Relaxed structures: amorphous SiO2/HfO2 with an oxide layer of 75% Ti and 25% U

Each slab has the added oxide between SiO2 below and HfO2 above. Learned potentials melted, quenched and relaxed it. DFT then relaxed only its middle, for up to 12 steps.

A slab (Hf24O114Si24Ti6U2), relaxed in r2SCAN:
170
Lattice="10.5 0 0 0 10.5 0 0 0 29" pbc="T T F"
O 8.519 3.264 5.142
O 7.074 5.351 5.071
O 4.987 6.878 5.231
O 9.658 9.838 5.263
O 0.181 1.954 5.41
O 0.359 4.674 5.423
O 10.15 7.222 5.434
O 5.812 2.971 5.509
O 3.707 4.437 5.546
O 2.232 6.563 5.501
O 7.643 7.976 5.512
Si 7.146 3.866 5.74
Si 6.57 6.749 5.721
Si 9.993 3.36 5.834
Si 3.713 6.039 5.894
Si 9.18 8.419 5.938
Si 0.732 6.16 6.003
Si 0.029 0.477 6.062
O 3.584 1.677 6.154
Si 4.358 3.107 6.243
O 1.559 10.446 6.271
Si 2.772 0.63 7.113
O 6.54 6.491 7.31
O 9.819 3.483 7.445
O 7.267 3.893 7.364
O 9.779 0.637 7.507
O 3.912 6.239 7.498
O 0.684 6.24 7.632
O 9.44 8.628 7.557
O 3.672 9.899 7.714
O 4.418 3.445 7.813
O 2.139 1.494 8.341
Si 8.556 4.02 8.319
Si 5.299 6.483 8.322
O 8.817 5.601 8.642
Si 9.726 9.904 8.583
O 5.188 7.971 8.925
Si 10.335 6.092 8.971
Si 4.011 9.067 9.076
Si 4.626 3.806 9.354
O 5.236 5.321 9.464
O 2.65 8.283 9.492
O 0.562 9.832 9.503
O 8.417 9.859 9.497
O 8.188 3.3 9.702
O 0.532 4.899 9.759
Si 2.224 2.086 9.87
O 0.04 7.4 9.889
O 3.174 3.409 9.967
O 5.647 2.865 10.152
Si 1.204 8.488 10.194
O 4.604 10.046 10.227
O 0.808 2.548 10.498
Si 7.116 2.751 10.799
O 7.46 1.21 10.942
O 2.677 1.014 11.048
Si 7.986 10.221 10.996
Si 0.48 4.031 11.086
O 6.767 9.314 11.55
Si 5.243 9.841 11.71
O 9.549 3.963 11.801
O 1.532 8.438 11.78
O 9.262 10.107 11.951
O 1.501 4.704 12.136
O 7.061 3.292 12.345
O 4.391 8.723 12.517
O 5.273 0.777 12.551
Si 2.326 1.202 12.616
O 0.792 0.91 12.886
Ti 2.824 7.948 13.008
O 3.046 2.67 13.076
Si 9.837 0.29 13.296
Ti 8.744 3.387 13.298
O 3.083 6.243 13.522
O 3.146 0.371 13.777
O 8.968 1.543 13.834
Ti 1.702 5.07 13.906
U 4.8 2.187 14.046
O 0.31 3.467 14.069
O 9.956 9.525 14.316
O 8.542 4.742 14.379
O 0.572 6.352 14.453
O 2.056 8.64 14.501
O 4.98 4.133 14.925
O 6.286 1.597 15.079
Ti 0.03 8.018 15.145
O 1.054 0.945 15.604
Ti 0.735 2.857 15.621
O 2.137 4.074 15.677
O 6.475 6.419 15.796
O 3.712 1.847 15.94
O 9.004 7.305 15.892
U 2.529 10.278 15.861
Si 5.869 4.942 16.067
Hf 8.657 5.226 16.329
O 4.066 9.305 16.374
O 7.094 3.963 16.457
O 7.395 9.818 16.462
O 0.873 8.725 16.646
O 9.945 3.575 16.666
Ti 6.88 0.941 16.849
Hf 7.368 7.918 17.132
Hf 3.369 3.554 17.385
O 4.9 4.952 17.419
O 5.431 0.573 17.916
O 10.031 5.762 17.883
O 9.792 0.321 17.991
O 1.634 2.493 18.021
O 7.608 6.074 18.028
O 2.374 10.407 18.111
O 7.596 1.792 18.25
O 2.291 4.987 18.315
Hf 0.403 4.093 18.524
O 5.83 8.002 18.466
O 8.907 8.325 18.529
Hf 0.357 9.285 18.508
Hf 4.359 9.294 18.517
O 2.992 7.97 18.8
O 3.92 2.509 19.064
Hf 5.973 5.488 19.343
O 6.227 3.59 19.527
Hf 9.151 1.209 19.618
Hf 2.394 1.28 19.631
O 9.763 3.021 19.621
Hf 9.293 6.64 19.606
Hf 5.888 1.695 19.674
Hf 2.284 6.455 19.778
O 0.556 7.779 19.824
O 4.083 0.132 20.146
O 0.602 0.261 20.166
O 0.515 5.316 20.224
O 4.105 5.619 20.213
O 7.416 0.394 20.29
O 7.67 5.666 20.358
O 2.302 1.462 21.88
O 5.807 1.459 21.879
O 9.305 1.462 21.883
O 2.302 6.713 21.881
O 5.807 6.709 21.877
O 9.308 6.71 21.877
O 2.305 4.183 22.076
O 5.805 4.182 22.07
O 9.306 4.182 22.078
O 2.304 9.434 22.078
O 5.806 9.431 22.073
O 9.304 9.433 22.073
Hf 0.553 0.049 22.365
Hf 4.056 0.046 22.362
Hf 7.555 0.048 22.364
Hf 0.556 5.298 22.365
Hf 4.055 5.297 22.361
Hf 7.556 5.296 22.359
Hf 2.305 2.71 23.465
Hf 5.805 2.711 23.462
Hf 9.305 2.711 23.469
Hf 2.304 7.961 23.466
Hf 5.806 7.959 23.462
Hf 9.304 7.96 23.463
O 0.555 1.416 23.84
O 4.054 1.414 23.834
O 7.555 1.416 23.839
O 0.553 6.666 23.84
O 4.057 6.663 23.835
O 7.556 6.665 23.832
O 0.555 3.859 23.892
O 4.056 3.856 23.888
O 7.551 3.859 23.89
O 0.552 9.108 23.891
O 4.056 9.105 23.889
O 7.554 9.107 23.89

A slab (Hf24O114Si24Ti6U2), relaxed in r2SCAN:
170
Lattice="10.5 0 0 0 10.5 0 0 0 29" pbc="T T F"
O 1.726 0.815 5.159
O 8.563 4.352 5.213
O 8.873 7.211 5.292
O 9.904 9.843 5.28
O 4.494 1.259 5.358
O 7.326 1.817 5.483
O 9.898 2.016 5.517
O 2.766 3.223 5.54
Si 0.227 0.651 5.821
O 5.592 3.574 5.764
O 6.58 5.995 5.821
Si 2.967 1.622 5.851
Si 8.563 2.838 5.898
Si 8.208 5.837 5.868
Si 5.797 2.002 6.026
O 1.761 5.754 6.045
Si 9.53 8.482 6.108
Si 2.728 4.519 6.494
Si 5.654 4.928 6.63
O 0.451 7.987 6.662
O 4.114 5.325 6.755
Si 1.43 6.865 7.196
O 8.553 8.902 7.321
O 0.432 0.506 7.437
O 2.876 1.287 7.445
O 8.64 5.703 7.439
O 8.455 3.114 7.512
O 5.712 1.647 7.597
O 2.737 7.598 7.826
O 2.188 3.916 7.909
O 6.353 4.644 8.076
Si 7.969 4.474 8.286
Si 1.719 0.686 8.42
O 0.811 6.047 8.448
O 6.681 10.021 8.739
Si 8.082 9.222 8.818
O 1.931 9.699 8.988
Si 5.981 1.02 9.052
Si 1.642 4.813 9.142
Si 2.685 8.31 9.291
O 9.214 10.178 9.523
O 8.056 7.854 9.72
O 4.582 0.666 9.77
O 1.62 1.571 9.782
O 3.05 5.194 9.846
O 8.086 4.282 9.882
O 4.152 8.607 9.894
O 6.582 2.203 10.057
O 0.596 4.189 10.205
O 1.891 7.561 10.508
O 5.612 4.796 10.59
Si 6.801 3.693 10.734
Si 4.303 9.948 10.807
Si 4.085 4.983 11.072
Si 9.331 10.191 11.134
O 9.467 6.041 11.239
Si 8.643 7.431 11.192
Si 1.701 0.947 11.277
O 2.829 10.309 11.459
Si 0.034 4.871 11.581
O 9.668 8.666 11.633
O 7.978 0.286 11.719
O 0.136 0.544 11.657
O 3.76 3.601 11.823
O 5.433 9.775 11.895
O 3.786 6.312 11.989
Si 2.254 6.9 11.959
O 7.122 3.682 12.346
O 1.279 5.635 12.275
O 7.471 7.396 12.27
O 1.938 1.939 12.537
O 10.078 3.621 12.564
Hf 6.565 0.327 13.13
O 5.047 1.646 13.093
O 2.005 7.949 13.15
Ti 3.592 2.666 13.362
Si 7.094 4.422 13.831
U 10.427 2.004 13.897
O 8.521 0.844 14.139
O 8.389 5.333 14.147
O 5.978 5.661 14.067
O 3.556 4.408 14.215
Hf 7.605 7.221 14.227
Hf 0.628 8.726 14.303
O 6.473 9.155 14.274
O 0.7 0.208 14.354
O 9.329 8.103 14.502
O 1.592 2.905 14.79
O 6.771 3.287 14.932
Ti 4.36 5.638 15.118
O 4.074 2.179 15.36
O 4.483 7.758 15.461
O 9.85 2.122 15.774
O 6.346 0.601 15.883
Ti 5.671 9.139 15.973
O 1.337 8.446 16.066
Hf 8.428 0.711 16.207
O 6.965 7.718 16.209
Ti 2.651 2.838 16.284
O 2.928 6.123 16.288
Hf 5.803 2.618 16.555
O 4.852 4.529 16.563
Ti 2.948 7.961 16.687
O 3.877 9.727 16.815
O 1.67 1.598 17.322
O 7.747 2.185 17.313
O 2.201 4.069 17.633
O 9.195 10.049 17.653
O 4.112 2.171 17.834
O 6.245 9.378 17.939
O 9.814 3.676 18.224
Hf 3.825 5.564 18.18
O 8.845 6.477 18.198
Hf 7.132 7.409 18.198
Hf 3.086 0.345 18.256
O 3.112 7.417 18.43
O 5.652 6.244 18.46
O 6.159 3.265 18.784
O 1.548 9.787 18.854
U 0.951 2.981 19.007
Hf 8.146 2.85 19.171
Hf 10.206 9.892 19.374
O 4.676 0.443 19.628
O 9.964 1.569 19.607
Ti 6.312 10.053 19.645
Hf 4.597 2.683 19.83
O 3.649 4.394 19.827
O 0.882 4.86 19.846
O 2.465 1.725 19.905
Hf 9.737 6.101 19.867
O 7.383 1.034 19.994
O 9.987 8.075 20.014
O 7.225 8.413 20.028
O 8.206 4.664 20.128
O 0.822 2.931 21.651
O 6.072 2.932 21.657
O 0.82 6.433 21.652
O 6.07 6.434 21.657
O 0.82 9.931 21.652
O 6.069 9.932 21.658
O 3.351 2.932 21.851
O 8.599 2.933 21.854
O 3.349 6.432 21.851
O 8.597 6.435 21.855
O 3.348 9.933 21.852
O 8.597 9.933 21.855
Hf 2.237 1.183 22.135
Hf 7.486 1.183 22.143
Hf 2.238 4.681 22.136
Hf 7.488 4.683 22.141
Hf 2.236 8.182 22.136
Hf 7.484 8.184 22.144
Hf 4.823 2.931 23.241
Hf 10.075 2.932 23.239
Hf 4.821 6.431 23.241
Hf 10.073 6.433 23.239
Hf 4.82 9.932 23.242
Hf 10.073 9.932 23.239
O 0.868 1.183 23.607
O 6.117 1.182 23.614
O 0.869 4.68 23.607
O 6.117 4.682 23.611
O 0.868 8.183 23.609
O 6.116 8.182 23.616
O 3.676 1.183 23.664
O 8.928 1.183 23.667
O 3.677 4.682 23.665
O 8.929 4.685 23.666
O 3.675 8.182 23.663
O 8.928 8.184 23.668

A slab (Hf24O114Si24Ti6U2), relaxed in r2SCAN:
170
Lattice="10.5 0 0 0 10.5 0 0 0 29" pbc="T T F"
O 9.453 1.031 5.186
O 2.692 1.472 5.198
O 0.976 9.902 5.178
O 3.265 4.152 5.42
O 4.354 6.725 5.444
O 9.105 8.671 5.384
O 3.424 9.337 5.371
O 8.498 3.562 5.567
Si 9.963 10.041 5.697
O 0.69 3.065 5.816
Si 2.359 10.477 5.793
Si 2.338 2.895 5.948
O 5.934 4.643 5.856
O 8.193 6.123 5.911
Si 9.647 2.476 5.981
Si 4.397 5.188 6.059
Si 4.208 8.184 6.191
Si 7.524 4.675 6.295
Si 8.807 7.499 6.517
O 5.645 8.907 6.469
O 9.979 10.101 7.319
O 2.252 0.192 7.425
O 10.143 7.243 7.381
O 9.347 2.107 7.544
O 2.799 2.696 7.505
O 3.351 7.867 7.544
O 3.961 5.355 7.627
O 7.769 8.031 7.624
O 7.481 0.161 7.671
Si 6.704 9.219 7.654
O 7.533 4.379 7.882
Si 9.003 0.622 8.101
Si 2.952 1.328 8.369
Si 3.072 6.487 8.379
O 1.5 6.109 8.512
O 4.458 0.77 8.633
Si 0.048 6.75 8.849
O 5.917 9.216 9.078
O 9.564 5.503 9.275
Si 8.084 4.805 9.36
O 9.3 0.138 9.628
Si 5.385 0.075 9.746
O 0.022 8.082 9.824
O 2.318 1.25 9.874
O 3.553 6.672 9.92
O 7.953 3.382 10.128
O 6.555 1.083 10.233
O 7.2 5.886 10.205
O 8.073 8.388 10.453
Si 9.472 9.215 10.452
O 4.372 10.277 10.97
Si 7.133 2.343 11.052
Si 3.067 0.722 11.232
O 3.819 4.455 11.246
Si 3.15 5.919 11.294
Si 7.718 7.031 11.256
O 1.572 5.868 11.6
O 5.952 3.073 11.868
O 3.55 2.011 12.05
O 9.727 9.666 11.976
O 8.255 1.782 12.103
O 9.959 3.924 12.114
O 9.008 6.518 12.108
O 2.134 10.303 12.169
Si 4.406 3.357 12.276
O 6.519 7.429 12.285
O 3.893 6.71 12.553
Si 9.213 2.74 12.968
U 0.104 5.559 13.144
O 10.415 1.816 13.618
O 4.255 3.829 13.797
Ti 9.495 9.947 13.787
Si 2.169 10.067 13.77
U 5.216 7.391 13.872
O 8.33 3.58 14.018
O 1.395 3.935 13.982
O 0.944 6.827 14.075
O 3.313 9.039 14.303
O 0.703 9.711 14.288
O 2.414 1.163 14.366
Si 1.219 2.411 14.452
O 6.203 5.553 14.548
O 8.835 8.478 14.458
O 8.477 0.578 14.963
O 6.357 8.166 15.13
O 9.039 5.87 15.206
Ti 7.827 4.527 15.497
O 3.944 6.692 15.495
Hf 4.626 4.616 15.565
O 1.157 2.379 16.052
O 6.307 3.633 16.212
Hf 8.365 7.595 16.178
O 3.927 2.892 16.432
Ti 3.366 8.541 16.392
O 4.442 9.983 16.395
Hf 3.002 1.136 16.508
O 8.905 3.096 16.528
O 1.966 9.784 16.512
Ti 8.415 1.334 16.586
O 7.144 6.09 17.092
O 10.074 7.951 17.254
O 9.861 0.858 17.546
O 6.804 1.14 17.544
O 7.467 8.745 17.687
O 4.65 4.947 17.815
O 9.752 4.985 17.841
O 4.885 7.94 17.762
Hf 0.216 3.121 17.918
Hf 5.562 2.846 17.995
O 1.713 4.709 18.018
O 1.776 1.309 18.123
O 2.221 7.916 18.056
O 4.406 1.086 18.177
Hf 0.642 9.897 18.227
Hf 5.755 9.878 18.246
Ti 5.741 6.387 18.347
Hf 0.527 6.466 18.373
O 6.872 3.736 19.182
O 9.611 3.099 19.527
Hf 3.068 4.682 19.542
Hf 8.53 4.726 19.548
O 9.774 9.477 19.529
O 4.276 3.048 19.636
Hf 8.271 8.333 19.593
O 4.182 9.606 19.625
Hf 3.035 1.292 19.696
O 9.498 6.614 19.709
Ti 3.24 8.047 19.714
O 4.218 6.482 19.797
O 6.89 6.523 19.839
O 1.748 10.015 19.947
O 1.79 2.978 20.026
O 1.694 6.434 20.048
O 6.785 9.741 19.975
O 2.82 1.209 21.668
O 8.07 1.208 21.669
O 2.819 4.702 21.666
O 8.069 4.705 21.671
O 2.818 8.207 21.663
O 8.067 8.206 21.668
O 0.292 1.211 21.864
O 5.542 1.203 21.857
O 0.29 4.706 21.862
O 5.541 4.7 21.862
O 0.29 8.207 21.864
O 5.54 8.202 21.86
Hf 1.404 6.456 22.147
Hf 1.406 9.958 22.15
Hf 1.409 2.959 22.152
Hf 6.659 2.953 22.15
Hf 6.655 6.452 22.151
Hf 6.657 9.954 22.15
Hf 4.068 8.201 23.248
Hf 4.074 1.202 23.251
Hf 9.322 1.208 23.255
Hf 4.071 4.7 23.251
Hf 9.322 4.705 23.255
Hf 9.319 8.205 23.254
O 2.779 2.957 23.627
O 8.028 2.956 23.627
O 2.774 6.457 23.619
O 8.024 6.459 23.626
O 2.776 9.954 23.623
O 8.025 9.956 23.626
O 5.221 2.949 23.676
O 10.47 2.959 23.68
O 5.215 6.45 23.675
O 10.466 6.455 23.676
O 5.218 9.952 23.673
O 10.467 9.958 23.675

A slab (Hf24O114Si24Ti6U2), relaxed in r2SCAN:
170
Lattice="10.5 0 0 0 10.5 0 0 0 29" pbc="T T F"
O 9.097 1.572 5.064
O 8.231 4.339 5.152
O 7.171 6.848 5.154
O 8.261 9.441 5.209
O 0.413 10.182 5.453
Si 9.341 0.075 5.715
O 5.529 4.785 5.824
Si 7.1 5.345 5.834
Si 7.196 8.347 5.842
O 3.192 10.084 5.805
Si 8.939 3.014 5.856
O 5.653 8.899 5.859
O 5.599 0.946 6.038
O 2.897 3.779 6.277
O 10.487 3.394 6.367
Si 4.717 10.113 6.425
Si 1.708 10.411 6.437
O 1.726 1.472 6.875
O 7.702 2.66 6.879
Si 1.526 3.075 6.941
Si 4.393 4.19 6.883
Si 6.295 1.896 7.176
O 9.164 0.213 7.332
O 7.541 5.536 7.394
O 7.702 8.119 7.371
O 5.116 2.912 7.578
O 1.435 9.415 7.693
O 4.487 10.1 8.034
O 4.138 5.215 8.115
Si 7.386 6.855 8.338
O 6.744 0.899 8.368
O 1.603 3.578 8.474
Si 8.28 0.438 8.653
O 5.848 6.997 8.836
O 9.089 1.655 9.34
Si 1.549 9.627 9.276
Si 4.92 5.801 9.412
O 1.418 0.719 9.611
O 8.41 6.7 9.566
Si 4.325 10.08 9.636
O 2.993 9.168 9.85
O 8.087 9.86 9.885
Si 1.214 3.95 9.985
O 0.412 8.77 10.035
O 5.83 4.68 10.164
O 3.945 1.051 10.253
O 1.54 5.485 10.297
O 10.171 3.718 10.406
O 3.907 6.562 10.389
O 5.556 9.525 10.469
Si 2.434 1.406 10.702
Si 9.186 2.47 10.714
O 2.184 2.978 10.849
O 7.713 2.969 11.139
Si 7.035 9.502 11.1
Si 8.304 6.772 11.188
Si 2.618 6.204 11.282
Si 6.701 4.209 11.484
Si 0.429 8.181 11.541
O 7.337 7.993 11.577
O 7.718 5.439 11.842
O 9.783 7.077 11.787
O 9.884 1.519 11.853
O 1.86 7.525 11.863
O 1.979 0.717 12.102
O 3.09 5.24 12.447
O 7.091 10.361 12.488
Si 0.456 0.611 12.636
O 0.075 9.452 12.555
O 5.735 3.824 12.692
O 3.325 2.61 13.875
U 4.101 4.331 14.073
O 0.427 0.756 14.223
Ti 6.765 10.495 14.319
O 4.976 5.814 14.529
O 1.385 7.903 14.627
O 5.274 0.866 14.737
O 2.037 4.996 14.881
Hf 0.06 9.395 14.935
Ti 0.789 6.139 15.102
O 8.219 0.736 15.211
O 9.489 5.519 15.162
O 6.536 9.01 15.34
O 9.012 8.4 15.588
O 3.296 9.854 15.736
U 3.483 1.31 15.767
O 4.613 3.03 16.121
O 7.333 3.335 16.215
O 1.996 2.401 16.29
Ti 2.581 8.13 16.442
Si 7.597 8.279 16.352
Ti 8.482 4.899 16.48
Ti 8.47 1.904 16.6
O 9.758 3.277 16.621
O 0.874 9.78 16.591
O 7.2 6.717 16.658
O 3.992 7.203 16.729
O 1.172 6.746 16.771
O 7.545 9.029 17.841
O 4.673 1.043 17.907
Hf 5.643 3.124 17.892
O 9.775 1.147 17.953
O 4.431 4.838 17.964
O 9.414 5.409 17.985
O 7.217 1.506 18.085
Hf 0.7 2.903 18.094
Hf 5.604 6.46 18.143
O 6.925 4.726 18.249
O 2.239 8.506 18.294
O 1.861 1.235 18.396
O 1.602 4.7 18.383
O 10.074 8.281 18.438
O 5.15 8.525 18.487
Hf 0.631 10.039 18.608
Hf 0.551 6.528 18.721
Ti 5.865 10.175 18.705
O 9.69 3.193 19.522
O 4.469 3.017 19.615
Hf 8.531 1.464 19.743
Hf 3.206 4.757 19.671
Hf 8.345 4.878 19.744
Hf 8.533 8.361 19.73
Hf 3.288 1.359 19.794
O 4.391 6.513 19.83
Hf 3.503 8.373 19.847
O 7.102 6.74 19.899
O 9.625 10.185 20.029
O 4.53 10.216 20.083
O 7.104 10.155 20.135
O 1.979 3.029 20.223
O 9.614 6.534 20.189
O 1.939 6.616 20.204
O 7.252 3.082 20.269
O 1.958 10.03 20.254
O 3.063 1.352 21.859
O 8.315 1.359 21.866
O 8.316 4.849 21.866
O 3.065 4.856 21.86
O 3.065 8.354 21.864
O 8.314 8.354 21.865
O 0.536 1.353 22.055
O 5.787 1.355 22.055
O 0.538 4.855 22.057
O 5.787 4.853 22.059
O 0.536 8.354 22.058
O 5.788 8.353 22.059
Hf 1.652 3.104 22.341
Hf 1.653 6.605 22.347
Hf 6.902 6.603 22.349
Hf 1.652 10.104 22.345
Hf 6.902 10.105 22.346
Hf 6.905 3.104 22.351
Hf 4.316 1.352 23.445
Hf 9.568 1.353 23.449
Hf 4.315 4.852 23.447
Hf 9.568 4.853 23.45
Hf 4.317 8.352 23.448
Hf 9.567 8.353 23.449
O 3.022 3.104 23.814
O 8.273 3.107 23.829
O 3.022 6.604 23.822
O 8.273 6.605 23.822
O 3.022 10.108 23.82
O 8.272 10.107 23.82
O 0.216 3.102 23.87
O 5.463 3.101 23.873
O 0.214 6.603 23.873
O 5.463 6.602 23.873
O 0.214 10.104 23.873
O 5.463 10.103 23.87

A slab (Hf24O114Si24Ti6U2), relaxed in r2SCAN:
170
Lattice="10.5 0 0 0 10.5 0 0 0 30" pbc="T T F"
O 8.393 4.509 5.506
O 8.244 7.063 5.496
O 7.973 9.884 5.58
O 0.347 5.81 5.717
O 7.394 2.097 5.848
O 5.726 4.216 5.981
O 3.001 4.612 6.01
Si 9.213 5.822 6.032
O 9.852 1.128 6.184
Si 7.237 3.66 6.284
Si 8.273 8.459 6.337
Si 8.248 0.815 6.356
O 0.649 3.451 6.427
Si 1.443 4.853 6.52
O 4.195 2.248 6.617
Si 4.308 3.884 6.704
O 9.821 8.393 6.774
Si 0.405 1.994 7.064
O 1.873 1.411 7.315
O 1.326 9.439 7.584
Si 3.43 1.327 7.704
O 9.158 5.789 7.659
O 7.431 8.527 7.752
O 3.8 10.243 7.809
O 7.784 0.582 7.91
O 7.485 3.846 7.897
O 1.698 5.361 8.051
Si 0.031 8.687 8.177
O 4.382 4.26 8.308
O 3.086 7.684 8.371
Si 2.68 9.255 8.432
O 10.147 2.132 8.46
Si 8.338 4.94 8.755
Si 7.905 9.722 8.791
Si 1.965 6.646 8.99
O 0.535 7.417 9.047
O 9.495 9.501 9.121
O 3.798 1.893 9.177
O 1.767 3.445 9.498
Si 3.419 3.444 9.471
Si 0.174 3.053 9.711
O 9.533 4.237 9.704
O 7.463 5.884 9.682
O 2.327 9.726 9.907
O 7.178 10.047 10.246
O 2.265 6.21 10.518
O 3.898 3.784 10.967
O 0.204 2.201 11.088
Si 7.634 6.623 11.102
O 6.248 7.462 11.203
O 8.941 7.565 11.23
Si 2.746 9.671 11.442
O 4.346 9.303 11.543
O 5.309 1.623 11.552
O 10.378 10.192 11.818
O 2.284 0.594 12.025
Si 2.386 6.795 12.037
Si 0.695 1.062 12.128
O 1.947 8.39 12.083
Si 4.598 2.975 12.177
Si 5.069 7.935 12.183
U 6.673 0.253 12.251
O 7.784 5.515 12.262
O 3.97 6.785 12.366
Ti 9.622 8.701 12.491
O 5.819 3.862 12.677
O 8.06 9.498 12.985
O 7.998 1.724 13.225
O 1.526 6.107 13.191
O 3.602 2.744 13.427
Si 6.752 4.942 13.358
O 5.723 8.582 13.48
O 0.473 1.538 13.625
O 5.718 0.579 13.862
O 6.002 6.106 14.1
O 10.122 7.899 14.054
O 7.662 4.108 14.45
Si 8.137 2.464 14.666
Ti 0.981 6.802 14.867
Si 3.443 2.994 15.03
Hf 6.118 7.713 15.297
Ti 0.758 1.174 15.398
O 1.855 2.884 15.444
O 3.818 4.513 15.437
O 9.478 2.956 15.455
O 2.006 10.486 15.515
O 9.755 10.451 15.491
O 2.727 6.954 15.591
O 0.22 5.379 15.661
O 7.14 1.834 15.765
O 4.318 1.961 15.891
O 8.025 6.868 15.852
O 4.61 9.141 15.904
O 7.173 9.388 15.909
Hf 5.641 0.47 15.959
Hf 8.618 4.936 16.18
O 0.774 8.279 16.316
U 9.206 8.868 16.485
O 5.232 6.559 16.687
Hf 2.775 8.922 16.742
Ti 3.539 5.699 16.776
Ti 0.837 3.736 16.886
O 7.012 4.417 17.218
O 0.51 1.866 17.354
O 9.799 4.337 17.761
O 2.147 4.572 17.755
O 5.955 0.856 17.964
O 9.418 7.712 18.017
O 8.655 10.326 18.004
O 3.235 7.354 18.143
O 3.185 10.311 18.053
O 4.619 4.534 18.18
Hf 6.29 2.821 18.314
Hf 6.042 6.081 18.509
O 6.779 8.004 18.638
Hf 9.898 1.238 18.948
O 8.091 2.479 19.08
Hf 6.794 9.877 19.233
O 7.786 5.581 19.27
O 2.772 2.298 19.831
Hf 9.256 4.226 19.806
Hf 3.261 0.281 19.944
Hf 3.463 4.092 19.865
Hf 8.637 7.409 19.92
O 5.337 2.958 20.041
O 0.309 10.409 19.995
O 0.083 2.73 20.133
Ti 3.28 7.44 20.074
O 4.938 6.259 20.158
O 10.108 5.956 20.29
O 2.446 9.031 20.347
O 5.106 9.886 20.313
O 2.267 6.074 20.528
O 8.175 9.441 20.485
O 7.325 6.936 21.371
O 9.695 7.932 21.605
O 9.042 3.877 21.75
O 3.946 4.34 21.847
Hf 10.371 9.87 21.921
O 3.963 0.961 22.007
O 6.576 0.959 21.956
O 9.283 1.063 21.984
O 6.474 4.406 21.965
O 4.013 7.81 21.971
O 1.191 4.433 22.19
Hf 0.522 6.429 22.172
Hf 5.453 2.687 22.342
Hf 0.121 2.631 22.449
Hf 5.559 6.22 22.372
O 1.263 0.774 22.514
O 1.285 8.378 22.72
Hf 5.36 9.9 22.685
Hf 8.134 7.642 23.044
O 6.159 8.169 23.174
Hf 8.045 4.334 23.368
O 9.438 6.066 23.38
Hf 7.913 1.02 23.521
Hf 2.739 4.436 23.492
O 8.873 9.541 23.483
Hf 2.979 7.783 23.629
Hf 2.839 1.157 23.653
O 4.086 2.757 23.883
O 6.807 2.773 23.851
O 4.164 6.048 23.892
O 7.008 6.008 23.87
O 1.71 6.192 23.933
O 9.282 2.69 24.002
O 1.608 2.766 24.055
O 3.54 9.738 24.078
O 6.297 0.077 24.26
